Relaxed structures from a DFT study of these cases:
- solid C8H24GeN4O4 (SMILES CN(C)[O][Ge]([O]N(C)C)([O]N(C)C)[O]N(C)C); molecular crystal, 2 formula units per primitive cell
- gaseous C8H24GeN4O4 (SMILES CN(C)[O][Ge]([O]N(C)C)([O]N(C)C)[O]N(C)C); 2 formula units per primitive cell

They can include metastable forms, forms that only their symmetry keeps from distorting, and reference structures, such as a clean host or a free molecule. Many lattices were held, and may come from another functional.

The crystal (C8H24GeN4O4), relaxed in rev-vdW-DF2 with the lattice free:
{"group": "P-1", "cell": {"a": 8.921, "b": 9.101, "c": 9.152, "alpha": 96.51, "beta": 96.56, "gamma": 91.7}, "sites": [["C", "2i", 0.0301, 0.1934, 0.3688], ["C", "2i", 0.0345, 0.2262, 0.8646], ["C", "2i", 0.1136, 0.4424, 0.3431], ["C", "2i", 0.2422, 0.084, 0.9505], ["C", "2i", 0.2753, 0.586, 0.9624], ["C", "2i", 0.3292, 0.8282, 0.4812], ["C", "2i", 0.3991, 0.9505, 0.2782], ["C", "2i", 0.4885, 0.6436, 0.838], ["Ge", "2i", 0.3283, 0.3083, 0.6486], ["H", "2i", 0.0024, 0.316, 0.7981], ["H", "2i", 0.0031, 0.5202, 0.6672], ["H", "2i", 0.0088, 0.2569, 0.9788], ["H", "2i", 0.0319, 0.8765, 0.1834], ["H", "2i", 0.0392, 0.1059, 0.4424], ["H", "2i", 0.0666, 0.1512, 0.2602], ["H", "2i", 0.0884, 0.7754, 0.649], ["H", "2i", 0.1456, 0.4046, 0.2314], ["H", "2i", 0.1813, 0.9782, 0.9022], ["H", "2i", 0.1909, 0.5346, 0.3951], ["H", "2i", 0.1918, 0.4981, 0.9741], ["H", "2i", 0.2164, 0.6833, 0.9242], ["H", "2i", 0.2177, 0.1109, 0.0655], ["H", "2i", 0.2219, 0.788, 0.4128], ["H", "2i", 0.2993, 0.9006, 0.2036], ["H", "2i", 0.311, 0.9337, 0.5473], ["H", "2i", 0.3424, 0.6198, 0.0704], ["H", "2i", 0.3644, 0.071, 0.9519], ["H", "2i", 0.3648, 0.7458, 0.5556], ["H", "2i", 0.3698, 0.0568, 0.336], ["H", "2i", 0.4343, 0.7468, 0.8097], ["H", "2i", 0.4363, 0.3332, 0.0571], ["H", "2i", 0.4445, 0.3971, 0.2506], ["H", "2i", 0.4918, 0.97, 0.2125], ["N", "2i", 0.1201, 0.3241, 0.4378], ["N", "2i", 0.1965, 0.2072, 0.8696], ["N", "2i", 0.378, 0.5293, 0.8594], ["N", "2i", 0.4484, 0.855, 0.3899], ["O", "2i", 0.2226, 0.1617, 0.7146], ["O", "2i", 0.28, 0.2786, 0.451], ["O", "2i", 0.2817, 0.4929, 0.7143], ["O", "2i", 0.4719, 0.7081, 0.3067]]}

A free molecule (8 C, 1 Ge, 24 H, 4 N and 4 O atoms), relaxed in rev-vdW-DF2:
41
pbc="F F F"
H -1.912 3.137 2.414
H -3.198 2.362 1.416
H -1.704 3.009 0.642
H -1.411 -0.472 2.909
H -3.023 0.329 2.775
H -1.721 1.07 3.774
H 2.483 2.273 -0.145
H 2.032 3.634 -1.239
H 3.299 2.448 -1.726
H 2.022 1.902 -3.771
H 0.751 3.09 -3.299
H 0.325 1.364 -3.593
H 1.13 -2.88 2.464
H 0.76 -2.831 0.713
H 2.415 -2.4 1.295
H 1.222 0.78 2.727
H 2.689 -0.248 2.497
H 1.404 -0.739 3.66
H 1.149 -2.494 -2.04
H -0.143 -2.784 -3.26
H 0.07 -3.915 -1.874
H -2.809 -1.843 -0.897
H -2.275 -3.528 -1.177
H -2.497 -2.415 -2.577
O -1.746 0.416 0.544
O 0.094 1.935 -1.083
O 1.217 -0.309 0.403
O -0.695 -0.707 -1.86
N -1.404 1.242 1.726
N 1.367 1.689 -1.811
N 0.859 -0.98 1.667
N -0.781 -2.091 -1.345
C -2.105 2.507 1.532
C -1.929 0.494 2.86
C 2.345 2.571 -1.192
C 1.093 2.041 -3.197
C 1.33 -2.351 1.519
C 1.596 -0.252 2.691
C 0.124 -2.861 -2.187
C -2.173 -2.487 -1.519
Ge -0.252 0.296 -0.436

A free molecule (8 C, 1 Ge, 24 H, 4 N and 4 O atoms), relaxed in rev-vdW-DF2:
41
pbc="F F F"
H -0.184 -2.734 3.298
H 1.021 -2.59 1.968
H -0.219 -3.882 1.91
H -2.922 -1.5 1.164
H -2.532 -2.102 2.817
H -2.559 -3.234 1.414
H -1.385 3.183 -0.571
H -3.008 2.708 -1.196
H -1.732 3.303 -2.322
H -1.903 1.207 -3.636
H -3.194 0.645 -2.512
H -1.706 -0.347 -2.758
H 3.691 2.063 1.411
H 2.733 1.957 -0.095
H 2.534 3.382 0.993
H 0.772 1.372 3.536
H 1.367 3.032 3.159
H 2.528 1.714 3.565
H 0.385 -2.917 -0.728
H 2.023 -2.666 -1.447
H 0.603 -3.009 -2.503
H 1.058 0.618 -2.818
H 1.003 -0.915 -3.742
H 2.423 -0.557 -2.693
O -0.62 -0.608 1.929
O -1.729 0.615 -0.398
O 0.406 1.919 1.036
O 1.133 -0.458 -0.486
N -0.905 -1.974 1.438
N -1.394 1.374 -1.626
N 1.696 1.539 1.669
N 0.601 -1.089 -1.708
C -0.021 -2.84 2.206
C -2.312 -2.211 1.736
C -1.92 2.717 -1.409
C -2.1 0.675 -2.692
C 2.716 2.288 0.951
C 1.578 1.947 3.062
C 0.934 -2.502 -1.583
C 1.324 -0.447 -2.798
Ge -0.182 0.325 0.457
